Relaxed point defects in Co2PO5 (I41/amd)

Each is one defect in a periodic cell, named by the atoms that it adds and removes. Nearby atoms may have rearranged, and its site needn't be the most stable one. Unless it was free, the lattice is the bulk crystal's, which may come from another functional.

One O vacancy (Co20O49P10), relaxed in r2SCAN:
79
Lattice="8.0013 2.6671 -6.0301 -2.6671 8.0013 -6.0301 -2.6671 8.0013 6.0301" pbc="T T T"
O 5.283 9.243 -10.551
Co 4.004 9.305 -9.027
Co 1.331 9.365 -9.027
Co 3.899 14.678 -8.781
O 5.375 7.97 -8.279
P 5.352 6.662 -7.484
O 2.667 9.335 -7.543
O 2.55 14.755 -7.421
O 4.03 12.045 -6.796
O 4.067 6.651 -6.655
O 1.267 12.019 -6.655
O 6.646 6.659 -6.61
Co 2.638 7.999 -6.051
Co 2.697 10.67 -6.051
Co 2.686 5.329 -5.976
Co 2.648 13.341 -5.976
Co 2.623 15.995 -5.969
O 4.06 9.298 -5.39
O -1.313 9.364 -5.431
O 1.274 9.372 -5.39
O 4.062 4.041 -5.253
O 6.649 4.03 -5.322
O 1.272 14.629 -5.253
P 5.362 9.297 -4.581
P -0.027 9.373 -4.581
P 5.374 4.029 -4.463
O 2.573 6.714 -4.521
O 2.761 11.956 -4.521
P -0.04 14.64 -4.463
O -0.041 8.06 -3.793
O 5.373 2.727 -3.656
O -0.013 5.285 -3.689
O 5.36 8.024 -3.719
O -0.026 10.646 -3.719
O -0.039 15.943 -3.656
O 5.362 5.313 -3.611
O -0.028 13.356 -3.611
Co -1.332 6.685 -3.066
Co 1.328 6.71 -3.08
Co 4.006 11.96 -3.08
Co 3.955 6.684 -3
Co 1.379 11.985 -3
Co -1.232 11.993 -2.751
O -2.65 8.066 -2.385
O -2.657 10.645 -2.437
O -2.677 13.359 -2.437
O -2.685 15.938 -2.385
O 2.621 5.277 -2.307
O 2.66 8.058 -2.345
O 2.674 10.612 -2.345
O 2.713 13.392 -2.307
O 2.627 2.698 -2.249
O 0.087 6.784 -1.623
P -2.662 9.354 -1.559
P -2.672 14.65 -1.559
P 2.649 4.006 -1.454
P 2.667 9.335 -1.507
O 0.118 11.916 -1.391
O -1.363 14.626 -0.766
O 1.391 9.342 -0.668
O 3.944 9.328 -0.668
O -1.392 9.383 -0.705
O -3.943 14.621 -0.705
O 1.355 4.009 -0.58
Co -0.011 2.564 -0.265
Co 0.011 5.438 -0.265
Co 0.015 8.046 -0.014
Co 5.32 10.624 -0.014
Co 0.044 10.676 0.062
O -1.354 6.639 0.599
O 1.352 6.638 0.708
O -3.951 11.99 0.675
O -1.383 12.014 0.675
O 0.051 9.426 1.509
P -2.667 12.002 1.508
O -2.626 7.943 2.237
O -2.654 10.718 2.341
Co -1.335 9.317 2.964
O -2.754 9.219 4.407
